Relaxed crystal structures

NaTiHg (P4/nmm), relaxed in r2SCAN:
{"group": "P4/nmm", "origin": 2, "cell": {"a": 4.203, "c": 8.096}, "sites": [["Na", "2c", 0.25, 0.25, 0.3652], ["Ti", "2a", 0.75, 0.25, 0], ["Hg", "2c", 0.25, 0.25, 0.7638]]}

NaTiHg (P4/nmm), relaxed in r2SCAN:
{"group": "P4/nmm", "origin": 2, "cell": {"a": 3.352, "c": 12.212}, "sites": [["Ti", "2c", 0.25, 0.25, 0.0641], ["Hg", "2c", 0.25, 0.25, 0.8028], ["Na", "2c", 0.25, 0.25, 0.3698]]}

NaTiHg (Cmcm), relaxed in r2SCAN:
{"group": "Cmcm", "cell": {"a": 9.858, "b": 16.424, "c": 4.836}, "sites": [["Na", "4c", 0, 0.0575, 0.25], ["Na", "8g", 0.1648, 0.2259, 0.25], ["Ti", "4c", 0, 0.4117, 0.25], ["Ti", "8g", 0.1511, 0.5505, 0.25], ["Hg", "4c", 0, 0.7051, 0.25], ["Hg", "8g", 0.1947, 0.897, 0.25]]}

NaTiHg (Pbcm), relaxed in r2SCAN:
{"group": "Pbcm", "cell": {"a": 68.6, "b": 4.957, "c": 4.754}, "sites": [["Ti", "4d", 0.0108, 0.0772, 0.25], ["Ti", "4d", 0.0323, 0.5772, 0.25], ["Ti", "4d", 0.0536, 0.0768, 0.25], ["Ti", "4d", 0.075, 0.5742, 0.25], ["Ti", "4d", 0.096, 0.0722, 0.25], ["Ti", "4d", 0.1181, 0.545, 0.25], ["Hg", "4d", 0.1409, 0.041, 0.25], ["Na", "4d", 0.1714, 0.5122, 0.25], ["Hg", "4d", 0.2031, 0.0069, 0.25], ["Na", "4d", 0.2336, 0.5023, 0.25], ["Hg", "4d", 0.264, 0.0018, 0.25], ["Na", "4d", 0.2947, 0.5006, 0.25], ["Hg", "4d", 0.3253, 0.0004, 0.25], ["Na", "4d", 0.3558, 0.5, 0.25], ["Hg", "4d", 0.3863, -0.0003, 0.25], ["Na", "4d", 0.417, 0.4997, 0.25], ["Hg", "4d", 0.4476, -0.0006, 0.25], ["Na", "4d", 0.4781, 0.4998, 0.25]]}

NaTiHg (Pmm2), relaxed in r2SCAN:
{"group": "Pmm2", "cell": {"a": 5.159, "b": 5.155, "c": 63.108}, "sites": [["Hg", "1a", 0, 0, 0], ["Ti", "2h", 0.5, 0.2488, 0.0013], ["Ti", "1b", 0, 0.5, 0.0202], ["Hg", "1d", 0.5, 0.5, 0.0415], ["Ti", "2e", 0.2518, 0, 0.0409], ["Ti", "1b", 0, 0.5, 0.0617], ["Hg", "1a", 0, 0, 0.0819], ["Ti", "2h", 0.5, 0.2493, 0.0823], ["Ti", "1b", 0, 0.5, 0.1027], ["Hg", "1d", 0.5, 0.5, 0.1234], ["Ti", "2e", 0.2503, 0, 0.1232], ["Ti", "1b", 0, 0.5, 0.1439], ["Hg", "1a", 0, 0, 0.1643], ["Ti", "2h", 0.5, 0.2496, 0.1643], ["Ti", "1b", 0, 0.5, 0.1847], ["Hg", "1d", 0.5, 0.5, 0.2052], ["Ti", "2e", 0.2505, 0, 0.2055], ["Ti", "1b", 0, 0.5, 0.2257], ["Hg", "1a", 0, 0, 0.2465], ["Ti", "2h", 0.5, 0.2472, 0.2464], ["Ti", "1b", 0, 0.5, 0.2674], ["Hg", "1d", 0.5, 0.5, 0.2868], ["Ti", "2e", 0.2416, 0, 0.2874], ["Ti", "1b", 0, 0.5, 0.308], ["Hg", "1a", 0, 0, 0.3293], ["Hg", "1d", 0.5, 0.5, 0.3326], ["Na", "1b", 0, 0.5, 0.361], ["Na", "1c", 0.5, 0, 0.3584], ["Hg", "1a", 0, 0, 0.3899], ["Hg", "1d", 0.5, 0.5, 0.3902], ["Na", "1b", 0, 0.5, 0.4202], ["Na", "1c", 0.5, 0, 0.4197], ["Na", "1a", 0, 0, 0.4643], ["Na", "1d", 0.5, 0.5, 0.4646], ["Hg", "1b", 0, 0.5, 0.4946], ["Hg", "1c", 0.5, 0, 0.4945], ["Na", "1a", 0, 0, 0.5245], ["Na", "1d", 0.5, 0.5, 0.5245], ["Na", "1b", 0, 0.5, 0.5685], ["Na", "1c", 0.5, 0, 0.5685], ["Hg", "1a", 0, 0, 0.5985], ["Hg", "1d", 0.5, 0.5, 0.5986], ["Na", "1b", 0, 0.5, 0.6286], ["Na", "1c", 0.5, 0, 0.6286], ["Na", "1a", 0, 0, 0.6727], ["Na", "1d", 0.5, 0.5, 0.6727], ["Hg", "1b", 0, 0.5, 0.7027], ["Hg", "1c", 0.5, 0, 0.7028], ["Na", "1a", 0, 0, 0.7328], ["Na", "1d", 0.5, 0.5, 0.7327], ["Na", "1b", 0, 0.5, 0.7768], ["Na", "1c", 0.5, 0, 0.7769], ["Hg", "1a", 0, 0, 0.8069], ["Hg", "1d", 0.5, 0.5, 0.8069], ["Na", "1b", 0, 0.5, 0.8366], ["Na", "1c", 0.5, 0, 0.837], ["Na", "1a", 0, 0, 0.8811], ["Na", "1d", 0.5, 0.5, 0.881], ["Hg", "1b", 0, 0.5, 0.9104], ["Hg", "1c", 0.5, 0, 0.911], ["Na", "1a", 0, 0, 0.9407], ["Na", "1d", 0.5, 0.5, 0.9403], ["Hg", "1c", 0.5, 0, 0.9616], ["Hg", "1b", 0, 0.5, 0.9752]]}

NaTiHg (P21/c), relaxed in r2SCAN:
{"group": "P2_1/c", "cell": {"a": 57.395, "b": 5.275, "c": 5.331, "beta": 90.64}, "sites": [["Ti", "4e", 0.0113, 0.3399, 0.3289], ["Ti", "4e", 0.0317, 0.8478, 0.4649], ["Ti", "4e", 0.0542, 0.3338, 0.6099], ["Ti", "4e", 0.0746, 0.8402, 0.7726], ["Ti", "4e", 0.0972, 0.3626, 0.901], ["Ti", "4e", 0.1158, 0.8396, 0.0355], ["Hg", "4e", 0.1415, 0.3978, 0.1597], ["Na", "4e", 0.1712, 0.9249, 0.1925], ["Hg", "4e", 0.2012, 0.4221, 0.202], ["Na", "4e", 0.2319, 0.9423, 0.2074], ["Hg", "4e", 0.2625, 0.4323, 0.2124], ["Na", "4e", 0.2933, 0.9476, 0.218], ["Hg", "4e", 0.3239, 0.4344, 0.223], ["Na", "4e", 0.3546, 0.9507, 0.2281], ["Hg", "4e", 0.3855, 0.4398, 0.2331], ["Na", "4e", 0.4159, 0.9536, 0.2377], ["Hg", "4e", 0.446, 0.4474, 0.242], ["Na", "4e", 0.4771, 0.9704, 0.2464]]}

NaTiHg (P21/m), relaxed in r2SCAN:
{"group": "P2_1/m", "cell": {"a": 68.222, "b": 4.829, "c": 4.99, "beta": 90.13}, "sites": [["Ti", "2e", 0.0111, 0.25, 0.0628], ["Ti", "2e", 0.0109, 0.75, 0.397], ["Hg", "2e", 0.0321, 0.25, 0.5615], ["Ti", "2e", 0.0323, 0.75, 0.8843], ["Ti", "2e", 0.0534, 0.25, 0.0634], ["Ti", "2e", 0.0535, 0.75, 0.4032], ["Ti", "2e", 0.075, 0.25, 0.6004], ["Ti", "2e", 0.0756, 0.75, 0.9466], ["Ti", "2e", 0.0971, 0.25, 0.1108], ["Hg", "2e", 0.0965, 0.75, 0.4485], ["Ti", "2e", 0.1172, 0.25, 0.5931], ["Ti", "2e", 0.1181, 0.75, 0.9512], ["Ti", "2e", 0.1405, 0.25, 0.0378], ["Ti", "2e", 0.1396, 0.75, 0.454], ["Hg", "2e", 0.1619, 0.25, 0.5344], ["Hg", "2e", 0.1624, 0.75, 0.953], ["Na", "2e", 0.1928, 0.25, 0.0047], ["Na", "2e", 0.1924, 0.75, 0.4795], ["Hg", "2e", 0.224, 0.25, 0.499], ["Hg", "2e", 0.2239, 0.75, 0.9852], ["Na", "2e", 0.254, 0.25, -0.0044], ["Na", "2e", 0.254, 0.75, 0.49], ["Hg", "2e", 0.2839, 0.25, 0.4964], ["Hg", "2e", 0.2839, 0.75, -0.009], ["Na", "2e", 0.3141, 0.25, -0.0046], ["Na", "2e", 0.3141, 0.75, 0.4937], ["Na", "2e", 0.3578, 0.25, 0.4956], ["Na", "2e", 0.3578, 0.75, -0.0042], ["Hg", "2e", 0.3879, 0.25, -0.0038], ["Hg", "2e", 0.3879, 0.75, 0.497], ["Na", "2e", 0.418, 0.25, 0.4973], ["Na", "2e", 0.418, 0.75, -0.0023], ["Hg", "2e", 0.4481, 0.25, -0.0018], ["Hg", "2e", 0.4481, 0.75, 0.4987], ["Na", "2e", 0.4782, 0.25, 0.4993], ["Na", "2e", 0.4782, 0.75, -0.0005]]}

Ti5Hg (Pmmn), relaxed in r2SCAN:
{"group": "Pmmn", "origin": 2, "cell": {"a": 4.813, "b": 8.564, "c": 5.151}, "sites": [["Ti", "2a", 0.25, 0.25, 0.1229], ["Ti", "4e", 0.25, 0.0892, 0.6135], ["Ti", "4e", 0.25, 0.5885, 0.0631], ["Hg", "2b", 0.25, 0.75, 0.5629]]}

NaTiHg (P21/m), relaxed in r2SCAN:
{"group": "P2_1/m", "cell": {"a": 68.592, "b": 4.69, "c": 4.936, "beta": 90.19}, "sites": [["Ti", "2e", 0.0109, 0.25, 0.076], ["Ti", "2e", 0.0109, 0.75, 0.425], ["Ti", "2e", 0.0326, 0.25, 0.5772], ["Ti", "2e", 0.0326, 0.75, 0.9261], ["Ti", "2e", 0.054, 0.25, 0.0779], ["Ti", "2e", 0.0541, 0.75, 0.4274], ["Ti", "2e", 0.0755, 0.25, 0.5761], ["Ti", "2e", 0.0754, 0.75, 0.9318], ["Ti", "2e", 0.0966, 0.25, 0.0753], ["Ti", "2e", 0.0968, 0.75, 0.4346], ["Ti", "2e", 0.1192, 0.25, 0.5471], ["Ti", "2e", 0.119, 0.75, 0.963], ["Hg", "2e", 0.1419, 0.25, 0.0453], ["Hg", "2e", 0.1425, 0.75, 0.4693], ["Na", "2e", 0.1724, 0.25, 0.5174], ["Na", "2e", 0.1723, 0.75, 0.9929], ["Hg", "2e", 0.2067, 0.25, -0.006], ["Na", "2e", 0.2084, 0.75, 0.4894], ["Hg", "2e", 0.238, 0.25, 0.4893], ["Na", "2e", 0.2381, 0.75, -0.0108], ["Na", "2e", 0.2693, 0.25, -0.0103], ["Hg", "2e", 0.2685, 0.75, 0.4894], ["Na", "2e", 0.2995, 0.25, 0.4909], ["Hg", "2e", 0.2998, 0.75, -0.0094], ["Hg", "2e", 0.3302, 0.25, -0.0077], ["Na", "2e", 0.3309, 0.75, 0.4922], ["Hg", "2e", 0.3618, 0.25, 0.4935], ["Na", "2e", 0.3611, 0.75, -0.0064], ["Na", "2e", 0.3925, 0.25, -0.0051], ["Hg", "2e", 0.3919, 0.75, 0.495], ["Na", "2e", 0.4227, 0.25, 0.4962], ["Hg", "2e", 0.4233, 0.75, -0.0038], ["Hg", "2e", 0.4534, 0.25, -0.0023], ["Na", "2e", 0.4541, 0.75, 0.4977], ["Hg", "2e", 0.485, 0.25, 0.4993], ["Na", "2e", 0.4842, 0.75, -0.0008]]}

NaTiHg (Pmmn), relaxed in r2SCAN:
{"group": "Pmmn", "origin": 2, "cell": {"a": 3.339, "b": 4.329, "c": 120.952}, "sites": [["Ti", "2a", 0.25, 0.25, 0.0018], ["Ti", "2b", 0.25, 0.75, 0.0185], ["Ti", "2b", 0.75, 0.25, 0.022], ["Ti", "2a", 0.75, 0.75, 0.0387], ["Ti", "2a", 0.25, 0.25, 0.0422], ["Ti", "2b", 0.25, 0.75, 0.0589], ["Ti", "2b", 0.75, 0.25, 0.0624], ["Ti", "2a", 0.75, 0.75, 0.0792], ["Ti", "2a", 0.25, 0.25, 0.0826], ["Ti", "2b", 0.25, 0.75, 0.0995], ["Ti", "2b", 0.75, 0.25, 0.1028], ["Ti", "2a", 0.75, 0.75, 0.1189], ["Ti", "2a", 0.25, 0.25, 0.1223], ["Hg", "2b", 0.25, 0.75, 0.1388], ["Na", "2b", 0.75, 0.25, 0.1504], ["Hg", "2b", 0.25, 0.75, 0.1645], ["Na", "2b", 0.75, 0.25, 0.1786], ["Hg", "2b", 0.25, 0.75, 0.1924], ["Na", "2b", 0.75, 0.25, 0.2069], ["Hg", "2b", 0.25, 0.75, 0.2213], ["Na", "2b", 0.75, 0.25, 0.2355], ["Hg", "2b", 0.25, 0.75, 0.2497], ["Na", "2b", 0.75, 0.25, 0.2639], ["Hg", "2b", 0.25, 0.75, 0.2781], ["Na", "2b", 0.75, 0.25, 0.2922], ["Hg", "2b", 0.25, 0.75, 0.3064], ["Na", "2b", 0.75, 0.25, 0.3207], ["Hg", "2b", 0.25, 0.75, 0.3349], ["Na", "2b", 0.75, 0.25, 0.3491], ["Hg", "2b", 0.25, 0.75, 0.3633], ["Na", "2b", 0.75, 0.25, 0.3775], ["Hg", "2b", 0.25, 0.75, 0.3917], ["Na", "2b", 0.75, 0.25, 0.4059], ["Hg", "2b", 0.25, 0.75, 0.42], ["Na", "2b", 0.75, 0.25, 0.4343], ["Hg", "2b", 0.25, 0.75, 0.4488], ["Na", "2b", 0.75, 0.25, 0.4627], ["Hg", "2b", 0.25, 0.75, 0.4768], ["Na", "2b", 0.75, 0.25, 0.4905]]}

NaTiHg (P-1), relaxed in r2SCAN:
{"group": "P-1", "cell": {"a": 6.877, "b": 6.883, "c": 34.51, "alpha": 90.09, "beta": 90.01, "gamma": 91.88}, "sites": [["Ti", "2i", 0.1602, 0.0899, 0.021], ["Ti", "2i", 0.6602, 0.5901, 0.021], ["Ti", "2i", 0.5899, 0.1602, 0.0211], ["Ti", "2i", 0.09, 0.6603, 0.0211], ["Ti", "2i", 0.4096, 0.8409, 0.0626], ["Ti", "2i", 0.9095, 0.3412, 0.0626], ["Ti", "2i", 0.341, 0.4095, 0.0626], ["Ti", "2i", 0.8409, 0.9097, 0.0626], ["Ti", "2i", 0.147, 0.1041, 0.1065], ["Ti", "2i", 0.6472, 0.6035, 0.1066], ["Ti", "2i", 0.6031, 0.146, 0.1068], ["Ti", "2i", 0.1047, 0.6477, 0.1068], ["Hg", "2i", 0.3969, 0.8538, 0.1519], ["Hg", "2i", 0.8942, 0.3575, 0.1517], ["Hg", "2i", 0.3573, 0.3976, 0.1518], ["Hg", "2i", 0.854, 0.8936, 0.1517], ["Na", "2i", 0.1344, 0.1162, 0.2086], ["Na", "2i", 0.6295, 0.6232, 0.2156], ["Na", "2i", 0.6222, 0.1326, 0.2124], ["Na", "2i", 0.1196, 0.6296, 0.2133], ["Hg", "2i", 0.356, 0.353, 0.2754], ["Hg", "2i", 0.8973, 0.3501, 0.2752], ["Hg", "2i", 0.3594, 0.8994, 0.276], ["Hg", "2i", 0.8932, 0.9018, 0.2757], ["Na", "2i", 0.1275, 0.1281, 0.3451], ["Na", "2i", 0.627, 0.625, 0.3258], ["Na", "2i", 0.6265, 0.1284, 0.337], ["Na", "2i", 0.1265, 0.6266, 0.3346], ["Hg", "2i", 0.3981, 0.405, 0.3964], ["Hg", "2i", 0.8557, 0.4048, 0.3959], ["Hg", "2i", 0.3979, 0.8504, 0.3954], ["Hg", "2i", 0.8561, 0.8511, 0.395], ["Na", "2i", 0.1247, 0.1258, 0.4496], ["Na", "2i", 0.6313, 0.6337, 0.4635], ["Na", "2i", 0.6282, 0.1264, 0.4546], ["Na", "2i", 0.126, 0.6311, 0.4565]]}

NaTiHg (P21/m), relaxed in r2SCAN:
{"group": "P2_1/m", "cell": {"a": 3.36, "b": 3.41, "c": 70.327, "beta": 91.21}, "sites": [["Na", "2e", 0.1019, 0.25, 0.174], ["Na", "2e", 0.1319, 0.25, 0.2358], ["Na", "2e", 0.1591, 0.25, 0.2963], ["Na", "2e", 0.1863, 0.25, 0.3572], ["Na", "2e", 0.2132, 0.25, 0.4178], ["Na", "2e", 0.2402, 0.25, 0.4784], ["Ti", "2e", 0.0734, 0.25, 0.121], ["Ti", "2e", 0.4849, 0.25, 0.9011], ["Ti", "2e", 0.5994, 0.25, 0.9446], ["Ti", "2e", 0.7192, 0.25, 0.989], ["Ti", "2e", 0.839, 0.25, 0.0331], ["Ti", "2e", 0.9583, 0.25, 0.0773], ["Hg", "2e", 0.2733, 0.25, 0.5519], ["Hg", "2e", 0.3003, 0.25, 0.6125], ["Hg", "2e", 0.3273, 0.25, 0.6733], ["Hg", "2e", 0.3545, 0.25, 0.734], ["Hg", "2e", 0.3822, 0.25, 0.7946], ["Hg", "2e", 0.4143, 0.25, 0.8561]]}

NaTiHg (Pbcm), relaxed in r2SCAN:
{"group": "Pbcm", "cell": {"a": 57.041, "b": 4.956, "c": 4.769}, "sites": [["Na", "4d", 0.0261, 0.0004, 0.25], ["Na", "4d", 0.0992, 0.0008, 0.25], ["Na", "4d", 0.1726, 0.0013, 0.25], ["Na", "4d", 0.2457, 0.0036, 0.25], ["Na", "4d", 0.3201, 0.0129, 0.25], ["Ti", "4d", 0.384, 0.0453, 0.25], ["Ti", "4d", 0.4106, 0.5727, 0.25], ["Ti", "4d", 0.4357, 0.0745, 0.25], ["Ti", "4d", 0.4613, 0.5767, 0.25], ["Ti", "4d", 0.487, 0.0767, 0.25], ["Hg", "4d", 0.0628, 0.5014, 0.25], ["Hg", "4d", 0.1358, 0.5015, 0.25], ["Hg", "4d", 0.2095, 0.5037, 0.25], ["Hg", "4d", 0.2821, 0.5093, 0.25], ["Hg", "4d", 0.3567, 0.5414, 0.25]]}
